Relaxed surfaces of SnTeSb2 (R3m)

Miller indices refer to the conventional cell with roughly a = 4.3 Å, c = 23.2 Å. A slab's termination, or an adsorbate's site, needn't be the most stable one. Unless it was free, the lattice is the bulk crystal's, which may come from another functional.

A (0001) slab (4 Sb, 2 Sn and 2 Te atoms), relaxed in r2SCAN+rVV10 with the first 4 atoms held:
8
Lattice="4.3433 0 0 -2.1717 3.7614 0 0 0 27.2953" pbc="T T F"
Sn 2.172 1.254 10.808
Te 0 0 12.387
Sb 0 2.508 14.909
Sb 2.172 1.254 16.416
Sb 0 0 7.133
Sb 0 2.508 8.624
Sn 0 0 18.607
Te 0 2.508 20.158

A (20-25) slab (14 Sb, 7 Sn and 7 Te atoms), relaxed in r2SCAN+rVV10 with the first 10 atoms held:
28
Lattice="4.3433 0 0 -2.1717 16.7546 0 0 0 26.2697" pbc="T T F"
Sb 0 14.266 11.227
Sn 2.172 16.74 11.581
Te 2.172 1.918 12.153
Sb 0 4.726 12.372
Sb 2.172 6.593 12.971
Sn 0 9.066 13.325
Te 2.172 10.999 13.897
Sb 0 13.807 14.116
Sb 2.172 15.674 14.715
Sn 2.172 1.392 15.069
Sb 0 10.522 7.53
Sb 2.172 12.418 7.78
Sn 0 15.035 8.335
Te 0 0.209 8.551
Sb 2.172 2.973 9.285
Sb 0 4.845 9.439
Sn 2.172 7.379 10.047
Te 0 9.429 10.253
Sb 2.172 12.371 10.713
Te 0 3.39 15.433
Sb 2.172 6.306 16.05
Sb 0 8.192 16.309
Sn 2.172 10.809 16.836
Te 0 12.725 17.156
Sb 2.172 15.529 17.608
Sb 2.172 0.626 17.992
Sn 0 3.246 18.385
Te 2.172 5.195 18.791

A (10-14) slab (10 Sb, 5 Sn and 5 Te atoms), relaxed in r2SCAN+rVV10 with the first 4 atoms held:
20
Lattice="4.3433 0 0 0 9.247 0 0 0 27.2351" pbc="T T F"
Sb 0 4.791 13.46
Sn 0 9.233 13.577
Sb 2.172 6.738 13.696
Te 2.172 1.992 13.775
Sb 0 0.344 7.548
Sb 2.172 2.232 7.52
Sn 0 4.829 7.483
Te 2.172 6.763 7.452
Sb 2.172 2.572 10.437
Sb 0 4.516 10.465
Sn 2.172 6.999 10.496
Te 0 9.054 10.463
Sb 0 8.867 16.726
Te 0 4.145 16.79
Sb 2.172 6.903 16.802
Sn 2.172 2.127 16.991
Sn 0 4.435 19.708
Sb 0 9.241 19.651
Te 2.172 6.412 19.806
Sb 2.172 1.86 19.971

A (31-45) slab (22 Sb, 11 Sn and 11 Te atoms), relaxed in r2SCAN+rVV10 with the first 16 atoms held:
44
Lattice="8.1635 0 0 3.4662 15.2716 0 0 0 25.2718" pbc="T T F"
Sb 6.583 6.535 10.656
Sb 7.632 3.826 11.005
Sn 1.14 0.976 11.212
Te 5.723 13.524 11.546
Sb 7.738 10.596 11.674
Sb 8.788 7.888 12.023
Sn 2.295 5.038 12.23
Te 3.412 2.314 12.564
Sb 8.894 14.657 12.692
Sb 9.943 11.949 13.042
Sn 3.451 9.099 13.248
Te 4.568 6.375 13.582
Sb 6.583 3.447 13.71
Sb 7.632 0.738 14.06
Sn 4.606 13.16 14.266
Te 5.723 10.436 14.6
Sn 7.876 0.095 7.346
Te 4.291 12.771 7.393
Sb 7.268 6.941 7.91
Sb 6.298 9.637 7.952
Sn 9.009 4.049 8.315
Te 2.095 1.428 8.428
Sb 8.595 11.108 8.982
Sb 7.271 13.673 8.955
Sn 9.783 7.96 9.197
Te 3.127 5.453 9.361
Sb 9.696 15.095 9.935
Sb 5.162 2.499 10.039
Sn 3.381 12.16 10.052
Te 4.537 9.469 10.234
Sb 7.721 7.485 14.915
Sb 8.775 4.788 15.046
Sn 2.33 1.751 15.579
Te 6.911 14.435 15.583
Sb 9.082 11.533 15.767
Sb 10.127 8.858 15.938
Sn 3.678 5.897 16.357
Sb 6.637 0.178 16.714
Te 4.881 3.238 16.671
Sb 3.162 12.906 16.9
Sn 4.566 9.794 17.193
Te 5.948 7.309 17.51
Sb 7.558 4.029 17.593
Sb 0.631 1.535 18.004

A (20-25) slab (14 Sb, 7 Sn and 7 Te atoms), relaxed in r2SCAN+rVV10 with the first 10 atoms held:
28
Lattice="4.3433 0 0 -2.1717 16.7546 0 0 0 26.1345" pbc="T T F"
Te 0 3.325 11.2
Sb 2.172 6.133 11.419
Sb 0 8 12.018
Sn 2.172 10.473 12.372
Te 0 12.406 12.944
Sb 2.172 15.214 13.163
Sb 2.172 0.327 13.762
Sn 0 2.8 14.116
Te 2.172 4.733 14.689
Sb 0 7.541 14.908
Sn 2.172 16.22 7.271
Te 2.172 1.384 7.627
Sb 0 4.313 8.36
Sb 2.171 6.204 8.52
Sn 0 8.805 9.108
Te 2.171 10.729 9.291
Sb -0.001 13.481 10.051
Sb 2.17 15.398 10.188
Sn 2.172 1.275 10.705
Sb 2.171 9.455 15.318
Sn 0 12.135 16.051
Te 2.171 14.044 16.223
Sb 2.173 0.13 16.673
Sb 0.001 1.968 17.041
Sn 2.172 4.577 17.624
Te 0.001 6.5 17.909
Sb 2.173 9.369 18.247
Sb 0.001 11.189 18.791

A (31-45) slab (22 Sb, 11 Sn and 11 Te atoms), relaxed in r2SCAN+rVV10 with the first 16 atoms held:
44
Lattice="8.1635 0 0 3.4662 15.2716 0 0 0 25.3506" pbc="T T F"
Sn 1.14 4.065 10.75
Te 2.257 1.341 11.084
Sb 7.738 13.684 11.212
Sb 8.788 10.976 11.562
Sn 2.295 8.126 11.768
Te 3.412 5.402 12.102
Sb 5.427 2.474 12.23
Sb 9.943 15.037 12.58
Sn 3.451 12.187 12.786
Te 4.568 9.463 13.12
Sb 6.583 6.535 13.248
Sb 7.632 3.826 13.598
Sn 1.14 0.976 13.804
Te 5.723 13.524 14.138
Sb 7.738 10.596 14.266
Sb 8.788 7.888 14.616
Sb 7.202 10.097 7.463
Sb 6.252 12.797 7.531
Sn 9.028 7.018 7.899
Te 2.053 4.434 8.024
Sb 8.607 14.179 8.521
Sb 3.855 1.47 8.555
Sn 9.749 11.03 8.719
Te 3.111 8.551 8.904
Sb 6.156 2.952 9.482
Sb 4.852 5.534 9.526
Te 4.501 12.592 9.864
Sn 11.431 15.234 9.933
Sb 6.514 9.643 10.205
Sb 7.4 6.872 10.46
Te 3.436 2.315 15.148
Sn 2.246 4.956 15.237
Sb 10.051 11.903 15.503
Sb 8.964 14.525 15.489
Sn 3.726 9.056 15.94
Sb 6.679 3.272 16.298
Te 4.879 6.37 16.281
Sb 7.839 0.666 16.517
Sn 4.778 12.988 16.846
Te 6.016 10.418 17.041
Sb 7.523 7.2 17.146
Sb 8.743 4.686 17.662
Sn 2.328 1.554 17.76
Te 7.143 14.338 18

A (31-42) slab (20 Sb, 10 Sn and 10 Te atoms), relaxed in r2SCAN+rVV10 with the first 16 atoms held:
40
Lattice="8.1635 0 0 3.5418 14.9625 0 0 0 24.2029" pbc="T T F"
Sb 4.272 0.689 10.257
Sn 5.837 8.107 10.276
Te 8.109 6.287 10.828
Sb 10.019 13.811 10.816
Sb 3.117 4.745 11.296
Sn 4.682 12.163 11.316
Sb 5.321 2.904 11.855
Te 6.954 10.343 11.868
Sb 10.125 8.801 12.335
Sn 8.148 1.256 12.355
Sb 4.166 6.96 12.894
Te 5.799 14.399 12.907
Sn 6.993 5.312 13.394
Sb 8.969 12.857 13.374
Te 1.101 3.492 13.946
Sb 3.01 11.016 13.933
Sb 2.823 3.423 7.411
Sn 4.416 10.761 7.359
Sb 4.971 1.606 7.627
Te 6.649 9.076 7.686
Sn 11.443 14.785 8.341
Sb 9.705 7.32 8.495
Sb 3.917 5.712 8.725
Te 5.632 13.094 8.667
Sn 6.551 3.671 9.207
Sb 8.64 11.463 9.521
Te 0.951 2.178 9.592
Sb 2.755 9.66 9.727
Sb 4.366 1.966 14.648
Sn 5.986 9.414 14.723
Sb 6.433 0.032 15.12
Te 8.219 7.619 15.318
Sb 3.275 5.958 15.42
Sn 4.87 13.449 15.514
Sb 5.562 4.294 15.885
Te 7.151 11.739 15.943
Sb 10.057 9.661 16.238
Sn 8.22 2.126 16.27
Sb 4.272 8.212 16.842
Te 2.515 0.789 16.875

A (1 0 -1 10) slab (14 Sb, 7 Sn and 7 Te atoms), relaxed in r2SCAN+rVV10 with the first 12 atoms held:
28
Lattice="4.3433 0 0 0 14.7498 0 0 0 28.6455" pbc="T T F"
Sb 0 6.243 11.6
Sn 2.172 13.504 11.783
Sb 0 11.3 12.96
Te 2.172 3.849 13.083
Sb 2.172 9.44 13.581
Sn 0 1.952 13.765
Sb 2.172 14.498 14.941
Te 0 7.046 15.065
Sb 0 12.638 15.562
Sn 2.172 5.149 15.746
Sb 0 2.945 16.922
Te 2.172 10.244 17.046
Te 0 9.075 7.227
Sn 2.172 7.304 8.025
Sb 0 4.779 9.129
Te 2.172 12.314 9.102
Sn 0 10.475 9.832
Sb 2.172 3.13 10.034
Sb 2.172 8.083 10.943
Te 0 0.622 11.143
Sb 2.172 1.07 17.548
Sn 0 8.451 17.93
Sb 2.172 6.029 18.729
Te 0 13.505 18.916
Sb 0 4.25 19.496
Sn 2.172 11.698 19.602
Sb 0 9.236 20.853
Sb 2.172 7.4 21.318
